Relaxed structures from a DFT study of H2 adsorbed on Ru(0001) precovered with 7.9 H per nm²

They can include metastable forms and reference structures, such as a clean host or a free molecule. Learned potentials proposed many of the starting structures, and made any amorphous part.

A slab (H10Ru64), relaxed in rev-vdW-DF2 with the first 32 atoms held:
74
Lattice="10.8425 0 0 -5.4212 9.3898 0 0 0 22.5" pbc="T T F"
Ru 0 1.565 6
Ru 2.711 1.565 6
Ru 5.421 1.565 6
Ru 8.132 1.565 6
Ru -1.355 3.912 6
Ru 1.355 3.912 6
Ru 4.066 3.912 6
Ru 6.777 3.912 6
Ru -2.711 6.26 6
Ru 0 6.26 6
Ru 2.711 6.26 6
Ru 5.421 6.26 6
Ru -4.066 8.607 6
Ru -1.355 8.607 6
Ru 1.355 8.607 6
Ru 4.066 8.607 6
Ru 1.355 0.783 8.138
Ru 4.066 0.783 8.138
Ru 6.777 0.783 8.138
Ru 9.487 0.783 8.138
Ru 0 3.13 8.138
Ru 2.711 3.13 8.138
Ru 5.421 3.13 8.138
Ru 8.132 3.13 8.138
Ru -1.355 5.477 8.138
Ru 1.355 5.477 8.138
Ru 4.066 5.477 8.138
Ru 6.777 5.477 8.138
Ru -2.711 7.825 8.138
Ru 0 7.825 8.138
Ru 2.711 7.825 8.138
Ru 5.421 7.825 8.138
Ru 5.431 6.26 10.25
Ru -4.067 8.604 10.249
Ru -1.342 8.611 10.242
Ru 0.01 1.558 10.269
Ru 2.718 1.553 10.253
Ru 5.418 1.566 10.26
Ru 8.137 1.557 10.254
Ru -1.347 3.912 10.263
Ru 1.359 3.908 10.274
Ru 4.068 3.906 10.254
Ru 6.777 3.911 10.275
Ru -2.713 6.251 10.253
Ru 0.001 6.258 10.266
Ru 2.711 6.255 10.275
Ru 1.358 8.6 10.278
Ru 4.076 8.604 10.282
Ru 1.36 0.791 12.348
Ru 4.091 0.795 12.31
Ru 6.766 0.787 12.33
Ru 5.413 3.117 12.341
Ru 8.143 3.122 12.339
Ru -1.359 5.454 12.321
Ru 6.771 5.457 12.339
Ru -0.004 7.845 12.331
Ru 9.469 0.816 12.363
Ru -0.039 3.128 12.361
Ru 2.744 3.109 12.354
Ru 1.333 5.483 12.394
Ru 4.085 5.468 12.35
Ru -2.706 7.806 12.379
Ru 2.69 7.835 12.393
Ru 5.432 7.802 12.351
H 0.023 0.001 13.388
H 8.115 0.037 13.429
H 1.383 2.314 13.403
H 6.786 3.887 13.416
H -0.045 4.686 13.438
H 2.744 4.668 13.4
H 4.105 7.024 13.412
H 1.33 7.059 13.433
H -3.126 7.665 14.062
H -2.255 7.944 14.055

A slab (H10Ru64), relaxed in rev-vdW-DF2 with the first 32 atoms held:
74
Lattice="10.8425 0 0 -5.4212 9.3898 0 0 0 22.5" pbc="T T F"
Ru 0 1.565 6
Ru 2.711 1.565 6
Ru 5.421 1.565 6
Ru 8.132 1.565 6
Ru -1.355 3.912 6
Ru 1.355 3.912 6
Ru 4.066 3.912 6
Ru 6.777 3.912 6
Ru -2.711 6.26 6
Ru 0 6.26 6
Ru 2.711 6.26 6
Ru 5.421 6.26 6
Ru -4.066 8.607 6
Ru -1.355 8.607 6
Ru 1.355 8.607 6
Ru 4.066 8.607 6
Ru 1.355 0.783 8.138
Ru 4.066 0.783 8.138
Ru 6.777 0.783 8.138
Ru 9.487 0.783 8.138
Ru 0 3.13 8.138
Ru 2.711 3.13 8.138
Ru 5.421 3.13 8.138
Ru 8.132 3.13 8.138
Ru -1.355 5.477 8.138
Ru 1.355 5.477 8.138
Ru 4.066 5.477 8.138
Ru 6.777 5.477 8.138
Ru -2.711 7.825 8.138
Ru 0 7.825 8.138
Ru 2.711 7.825 8.138
Ru 5.421 7.825 8.138
Ru 0.012 1.562 10.243
Ru 2.718 1.553 10.244
Ru 5.425 1.561 10.249
Ru 8.135 1.558 10.25
Ru 1.352 3.907 10.248
Ru -2.703 6.252 10.245
Ru 2.714 6.252 10.245
Ru -1.345 3.904 10.283
Ru 4.079 3.911 10.265
Ru 6.781 3.903 10.283
Ru 0.013 6.253 10.273
Ru 5.419 6.253 10.263
Ru -4.06 8.604 10.283
Ru -1.348 8.607 10.275
Ru 1.363 8.606 10.281
Ru 4.077 8.607 10.27
Ru 0.001 3.109 12.331
Ru 5.439 3.117 12.335
Ru 8.138 3.108 12.341
Ru 4.073 5.502 12.332
Ru -2.699 7.796 12.338
Ru 5.426 7.804 12.34
Ru 1.35 0.775 12.355
Ru 4.079 0.771 12.353
Ru 6.779 0.819 12.361
Ru 9.492 0.797 12.354
Ru 2.728 3.137 12.38
Ru -1.368 5.488 12.36
Ru 1.364 5.473 12.353
Ru 6.779 5.491 12.356
Ru -0.014 7.816 12.365
Ru 2.74 7.798 12.359
H -0.002 0.029 13.415
H 2.704 -0.001 13.399
H 5.411 0.035 13.422
H 8.145 0.023 13.396
H -2.716 4.71 13.416
H -0.001 4.684 13.392
H 5.412 4.713 13.404
H 1.383 7.004 13.415
H 2.992 2.781 14.078
H 2.486 3.52 14.075

A slab (H10Ru64), relaxed in rev-vdW-DF2 with the first 32 atoms held:
74
Lattice="10.8425 0 0 -5.4212 9.3898 0 0 0 22.5" pbc="T T F"
Ru 0 1.565 6
Ru 2.711 1.565 6
Ru 5.421 1.565 6
Ru 8.132 1.565 6
Ru -1.355 3.912 6
Ru 1.355 3.912 6
Ru 4.066 3.912 6
Ru 6.777 3.912 6
Ru -2.711 6.26 6
Ru 0 6.26 6
Ru 2.711 6.26 6
Ru 5.421 6.26 6
Ru -4.066 8.607 6
Ru -1.355 8.607 6
Ru 1.355 8.607 6
Ru 4.066 8.607 6
Ru 1.355 0.783 8.138
Ru 4.066 0.783 8.138
Ru 6.777 0.783 8.138
Ru 9.487 0.783 8.138
Ru 0 3.13 8.138
Ru 2.711 3.13 8.138
Ru 5.421 3.13 8.138
Ru 8.132 3.13 8.138
Ru -1.355 5.477 8.138
Ru 1.355 5.477 8.138
Ru 4.066 5.477 8.138
Ru 6.777 5.477 8.138
Ru -2.711 7.825 8.138
Ru 0 7.825 8.138
Ru 2.711 7.825 8.138
Ru 5.421 7.825 8.138
Ru 2.715 1.551 10.249
Ru -4.068 8.606 10.245
Ru -1.347 8.61 10.246
Ru 0.012 1.562 10.281
Ru 5.421 1.566 10.263
Ru 8.14 1.56 10.259
Ru -1.348 3.908 10.271
Ru 1.363 3.909 10.264
Ru 4.074 3.912 10.253
Ru 6.776 3.915 10.261
Ru -2.705 6.248 10.265
Ru 0.005 6.259 10.259
Ru 2.715 6.252 10.275
Ru 5.433 6.259 10.254
Ru 1.36 8.6 10.271
Ru 4.075 8.602 10.28
Ru 1.381 0.777 12.347
Ru 4.079 0.793 12.332
Ru 2.717 3.123 12.347
Ru 5.43 3.133 12.336
Ru 8.135 3.157 12.329
Ru 6.773 5.45 12.313
Ru -1.342 5.454 12.311
Ru 0.001 7.815 12.325
Ru 6.765 0.789 12.355
Ru 9.467 0.796 12.39
Ru -0.013 3.162 12.368
Ru 1.316 5.474 12.368
Ru 4.107 5.461 12.355
Ru -2.698 7.803 12.385
Ru 2.691 7.832 12.387
Ru 5.433 7.809 12.356
H 8.118 0.011 13.442
H 5.43 1.566 13.438
H 1.399 2.337 13.405
H -1.368 2.388 13.429
H 2.736 4.665 13.391
H 1.314 7.036 13.435
H 4.102 7.015 13.407
H -5.397 9.388 13.392
H -2.228 7.75 14.062
H -3.135 7.841 14.07

A slab (H10Ru64), relaxed in rev-vdW-DF2 with the first 32 atoms held:
74
Lattice="10.8425 0 0 -5.4212 9.3898 0 0 0 22.5" pbc="T T F"
Ru 0 1.565 6
Ru 2.711 1.565 6
Ru 5.421 1.565 6
Ru 8.132 1.565 6
Ru -1.355 3.912 6
Ru 1.355 3.912 6
Ru 4.066 3.912 6
Ru 6.777 3.912 6
Ru -2.711 6.26 6
Ru 0 6.26 6
Ru 2.711 6.26 6
Ru 5.421 6.26 6
Ru -4.066 8.607 6
Ru -1.355 8.607 6
Ru 1.355 8.607 6
Ru 4.066 8.607 6
Ru 1.355 0.783 8.138
Ru 4.066 0.783 8.138
Ru 6.777 0.783 8.138
Ru 9.487 0.783 8.138
Ru 0 3.13 8.138
Ru 2.711 3.13 8.138
Ru 5.421 3.13 8.138
Ru 8.132 3.13 8.138
Ru -1.355 5.477 8.138
Ru 1.355 5.477 8.138
Ru 4.066 5.477 8.138
Ru 6.777 5.477 8.138
Ru -2.711 7.825 8.138
Ru 0 7.825 8.138
Ru 2.711 7.825 8.138
Ru 5.421 7.825 8.138
Ru -2.707 6.25 10.239
Ru 2.71 6.255 10.25
Ru -1.342 8.607 10.239
Ru 0.011 1.558 10.268
Ru 2.72 1.56 10.268
Ru 5.42 1.563 10.269
Ru 8.134 1.563 10.26
Ru -1.346 3.918 10.259
Ru 1.359 3.906 10.263
Ru 4.067 3.916 10.263
Ru 6.784 3.913 10.279
Ru 0 6.26 10.277
Ru 5.428 6.252 10.261
Ru -4.067 8.603 10.264
Ru 1.357 8.599 10.276
Ru 4.077 8.605 10.273
Ru 4.087 0.761 12.335
Ru 8.157 3.134 12.334
Ru -1.377 5.454 12.329
Ru 4.061 5.505 12.335
Ru 6.787 5.479 12.336
Ru 5.406 7.806 12.332
Ru -0.002 7.852 12.336
Ru 1.348 0.785 12.352
Ru 6.775 0.779 12.358
Ru 9.489 0.783 12.358
Ru -0.019 3.132 12.357
Ru 2.71 3.128 12.361
Ru 5.427 3.129 12.387
Ru 1.374 5.474 12.362
Ru -2.706 7.825 12.379
Ru 2.719 7.809 12.357
H 4.07 2.34 13.411
H 1.346 2.353 13.411
H 6.776 2.36 13.418
H -0.028 4.692 13.407
H 5.425 4.721 13.406
H 1.364 7.031 13.412
H -5.412 9.379 13.414
H 2.71 9.385 13.409
H -2.925 7.395 14.053
H -2.446 8.175 14.063

A slab (H10Ru64), relaxed in rev-vdW-DF2 with the first 32 atoms held:
74
Lattice="10.8425 0 0 -5.4212 9.3898 0 0 0 22.5" pbc="T T F"
Ru 0 1.565 6
Ru 2.711 1.565 6
Ru 5.421 1.565 6
Ru 8.132 1.565 6
Ru -1.355 3.912 6
Ru 1.355 3.912 6
Ru 4.066 3.912 6
Ru 6.777 3.912 6
Ru -2.711 6.26 6
Ru 0 6.26 6
Ru 2.711 6.26 6
Ru 5.421 6.26 6
Ru -4.066 8.607 6
Ru -1.355 8.607 6
Ru 1.355 8.607 6
Ru 4.066 8.607 6
Ru 1.355 0.783 8.138
Ru 4.066 0.783 8.138
Ru 6.777 0.783 8.138
Ru 9.487 0.783 8.138
Ru 0 3.13 8.138
Ru 2.711 3.13 8.138
Ru 5.421 3.13 8.138
Ru 8.132 3.13 8.138
Ru -1.355 5.477 8.138
Ru 1.355 5.477 8.138
Ru 4.066 5.477 8.138
Ru 6.777 5.477 8.138
Ru -2.711 7.825 8.138
Ru 0 7.825 8.138
Ru 2.711 7.825 8.138
Ru 5.421 7.825 8.138
Ru 0.008 1.566 10.238
Ru 1.353 3.911 10.241
Ru 2.712 1.557 10.262
Ru 5.426 1.563 10.255
Ru 8.139 1.558 10.264
Ru -1.347 3.901 10.283
Ru 4.082 3.912 10.259
Ru 6.783 3.907 10.269
Ru 2.717 6.248 10.254
Ru -2.705 6.252 10.259
Ru 0.007 6.255 10.28
Ru 5.421 6.26 10.263
Ru -4.064 8.607 10.269
Ru -1.348 8.607 10.28
Ru 1.363 8.607 10.274
Ru 4.075 8.601 10.256
Ru 1.339 0.762 12.33
Ru 5.443 3.131 12.314
Ru 1.377 5.473 12.349
Ru 4.085 5.49 12.311
Ru 6.753 5.472 12.334
Ru 5.426 7.808 12.315
Ru 4.079 0.788 12.352
Ru 6.76 0.81 12.363
Ru 9.509 0.766 12.352
Ru 0.021 3.112 12.352
Ru 2.735 3.128 12.385
Ru 8.096 3.123 12.367
Ru -1.378 5.488 12.39
Ru -2.735 7.819 12.359
Ru 0.004 7.826 12.39
Ru 2.745 7.797 12.355
H 2.655 0.006 13.41
H 5.423 0.036 13.437
H -1.325 2.314 13.398
H 0.01 4.672 13.391
H 8.093 4.685 13.426
H -1.371 7.034 13.431
H 1.407 7.012 13.417
H 2.752 9.385 13.39
H 3.158 2.979 14.074
H 2.307 3.287 14.072

A slab (H10Ru64), relaxed in rev-vdW-DF2 with the first 32 atoms held:
74
Lattice="10.8425 0 0 -5.4212 9.3898 0 0 0 22.5" pbc="T T F"
Ru 0 1.565 6
Ru 2.711 1.565 6
Ru 5.421 1.565 6
Ru 8.132 1.565 6
Ru -1.355 3.912 6
Ru 1.355 3.912 6
Ru 4.066 3.912 6
Ru 6.777 3.912 6
Ru -2.711 6.26 6
Ru 0 6.26 6
Ru 2.711 6.26 6
Ru 5.421 6.26 6
Ru -4.066 8.607 6
Ru -1.355 8.607 6
Ru 1.355 8.607 6
Ru 4.066 8.607 6
Ru 1.355 0.783 8.138
Ru 4.066 0.783 8.138
Ru 6.777 0.783 8.138
Ru 9.487 0.783 8.138
Ru 0 3.13 8.138
Ru 2.711 3.13 8.138
Ru 5.421 3.13 8.138
Ru 8.132 3.13 8.138
Ru -1.355 5.477 8.138
Ru 1.355 5.477 8.138
Ru 4.066 5.477 8.138
Ru 6.777 5.477 8.138
Ru -2.711 7.825 8.138
Ru 0 7.825 8.138
Ru 2.711 7.825 8.138
Ru 5.421 7.825 8.138
Ru 8.135 1.561 10.243
Ru -1.35 3.911 10.243
Ru 0.004 1.562 10.278
Ru 2.718 1.564 10.262
Ru 5.425 1.562 10.282
Ru 1.355 3.911 10.263
Ru 4.076 3.911 10.256
Ru 6.784 3.908 10.266
Ru -2.706 6.258 10.282
Ru 0.007 6.255 10.255
Ru 2.718 6.256 10.266
Ru 5.427 6.252 10.256
Ru -4.062 8.601 10.262
Ru -1.352 8.605 10.266
Ru 1.362 8.604 10.255
Ru 4.067 8.609 10.263
Ru 9.47 0.78 12.339
Ru -0.007 3.146 12.339
Ru 8.158 3.115 12.348
Ru 1.368 5.486 12.318
Ru 4.067 5.477 12.316
Ru 2.709 7.81 12.317
Ru 1.369 0.774 12.364
Ru 4.039 0.772 12.367
Ru 6.814 0.757 12.357
Ru 2.719 3.146 12.355
Ru 5.405 3.16 12.368
Ru -1.315 5.457 12.357
Ru 6.742 5.476 12.368
Ru 0.02 7.814 12.354
Ru 5.411 7.81 12.355
Ru -2.715 7.853 12.367
H 6.815 2.342 13.389
H 1.349 2.382 13.401
H 4.053 2.386 13.428
H -2.687 4.665 13.389
H -1.318 7.026 13.399
H 6.737 7.035 13.428
H 0.032 9.365 13.4
H 5.388 9.378 13.401
H 1.746 6.01 15.573
H 1.64 5.861 16.303

A slab (H10Ru64), relaxed in rev-vdW-DF2 with the first 32 atoms held:
74
Lattice="10.8425 0 0 -5.4212 9.3898 0 0 0 22.5" pbc="T T F"
Ru 0 1.565 6
Ru 2.711 1.565 6
Ru 5.421 1.565 6
Ru 8.132 1.565 6
Ru -1.355 3.912 6
Ru 1.355 3.912 6
Ru 4.066 3.912 6
Ru 6.777 3.912 6
Ru -2.711 6.26 6
Ru 0 6.26 6
Ru 2.711 6.26 6
Ru 5.421 6.26 6
Ru -4.066 8.607 6
Ru -1.355 8.607 6
Ru 1.355 8.607 6
Ru 4.066 8.607 6
Ru 1.355 0.783 8.138
Ru 4.066 0.783 8.138
Ru 6.777 0.783 8.138
Ru 9.487 0.783 8.138
Ru 0 3.13 8.138
Ru 2.711 3.13 8.138
Ru 5.421 3.13 8.138
Ru 8.132 3.13 8.138
Ru -1.355 5.477 8.138
Ru 1.355 5.477 8.138
Ru 4.066 5.477 8.138
Ru 6.777 5.477 8.138
Ru -2.711 7.825 8.138
Ru 0 7.825 8.138
Ru 2.711 7.825 8.138
Ru 5.421 7.825 8.138
Ru 0.009 1.559 10.263
Ru 2.72 1.559 10.253
Ru 5.421 1.564 10.256
Ru 8.14 1.558 10.254
Ru -1.345 3.911 10.258
Ru 1.359 3.906 10.272
Ru 4.072 3.907 10.252
Ru 6.782 3.91 10.271
Ru -2.71 6.259 10.26
Ru 0.007 6.256 10.269
Ru 2.713 6.258 10.272
Ru 5.429 6.258 10.25
Ru -4.056 8.601 10.259
Ru -1.351 8.605 10.261
Ru 1.361 8.602 10.271
Ru 4.075 8.607 10.273
Ru 4.084 0.787 12.307
Ru 6.766 0.788 12.328
Ru 5.414 3.117 12.339
Ru 8.15 3.119 12.339
Ru -1.362 5.474 12.325
Ru 4.085 5.467 12.35
Ru 6.778 5.483 12.337
Ru -2.701 7.812 12.329
Ru -0.012 7.835 12.33
Ru 5.452 7.796 12.348
Ru 1.371 0.777 12.351
Ru 9.47 0.816 12.361
Ru -0.039 3.127 12.362
Ru 2.751 3.109 12.353
Ru 1.333 5.484 12.396
Ru 2.694 7.84 12.395
H 8.117 0.031 13.431
H 1.384 2.316 13.394
H 6.8 3.899 13.396
H -0.032 4.691 13.434
H 2.741 4.668 13.399
H 1.343 7.049 13.433
H 4.104 7.028 13.404
H -5.378 9.378 13.39
H -2.355 8.081 15.032
H -2.967 7.651 15.154

A slab (H10Ru64), relaxed in rev-vdW-DF2 with the first 32 atoms held:
74
Lattice="10.8425 0 0 -5.4212 9.3898 0 0 0 22.5" pbc="T T F"
Ru 0 1.565 6
Ru 2.711 1.565 6
Ru 5.421 1.565 6
Ru 8.132 1.565 6
Ru -1.355 3.912 6
Ru 1.355 3.912 6
Ru 4.066 3.912 6
Ru 6.777 3.912 6
Ru -2.711 6.26 6
Ru 0 6.26 6
Ru 2.711 6.26 6
Ru 5.421 6.26 6
Ru -4.066 8.607 6
Ru -1.355 8.607 6
Ru 1.355 8.607 6
Ru 4.066 8.607 6
Ru 1.355 0.783 8.138
Ru 4.066 0.783 8.138
Ru 6.777 0.783 8.138
Ru 9.487 0.783 8.138
Ru 0 3.13 8.138
Ru 2.711 3.13 8.138
Ru 5.421 3.13 8.138
Ru 8.132 3.13 8.138
Ru -1.355 5.477 8.138
Ru 1.355 5.477 8.138
Ru 4.066 5.477 8.138
Ru 6.777 5.477 8.138
Ru -2.711 7.825 8.138
Ru 0 7.825 8.138
Ru 2.711 7.825 8.138
Ru 5.421 7.825 8.138
Ru 0.006 1.562 10.267
Ru 2.714 1.563 10.269
Ru 5.428 1.561 10.256
Ru 8.132 1.565 10.259
Ru -1.355 3.911 10.26
Ru 1.361 3.909 10.265
Ru 4.069 3.91 10.269
Ru 6.784 3.908 10.255
Ru -2.704 6.256 10.257
Ru 0 6.26 10.261
Ru 2.716 6.256 10.267
Ru 5.425 6.258 10.269
Ru -4.062 8.605 10.27
Ru -1.349 8.603 10.255
Ru 1.355 8.607 10.259
Ru 4.072 8.604 10.266
Ru 6.79 0.775 12.313
Ru 9.463 0.797 12.335
Ru -0.022 3.141 12.332
Ru 8.143 3.12 12.316
Ru -1.343 5.469 12.32
Ru 1.334 5.491 12.332
Ru 0.015 7.821 12.313
Ru 2.685 7.838 12.335
Ru 1.337 0.793 12.393
Ru 4.097 0.763 12.354
Ru 2.691 3.141 12.393
Ru 5.454 3.112 12.354
Ru 4.046 5.489 12.393
Ru 6.805 5.458 12.352
Ru -2.68 7.809 12.353
Ru 5.403 7.835 12.393
H 10.825 0.009 13.43
H 4.103 2.326 13.399
H 1.34 2.357 13.432
H 2.697 4.704 13.433
H 5.457 4.672 13.4
H -4.024 7.018 13.4
H 4.048 7.05 13.431
H -2.671 9.365 13.403
H -1.008 5.7 15.318
H -1.42 5.106 15.529
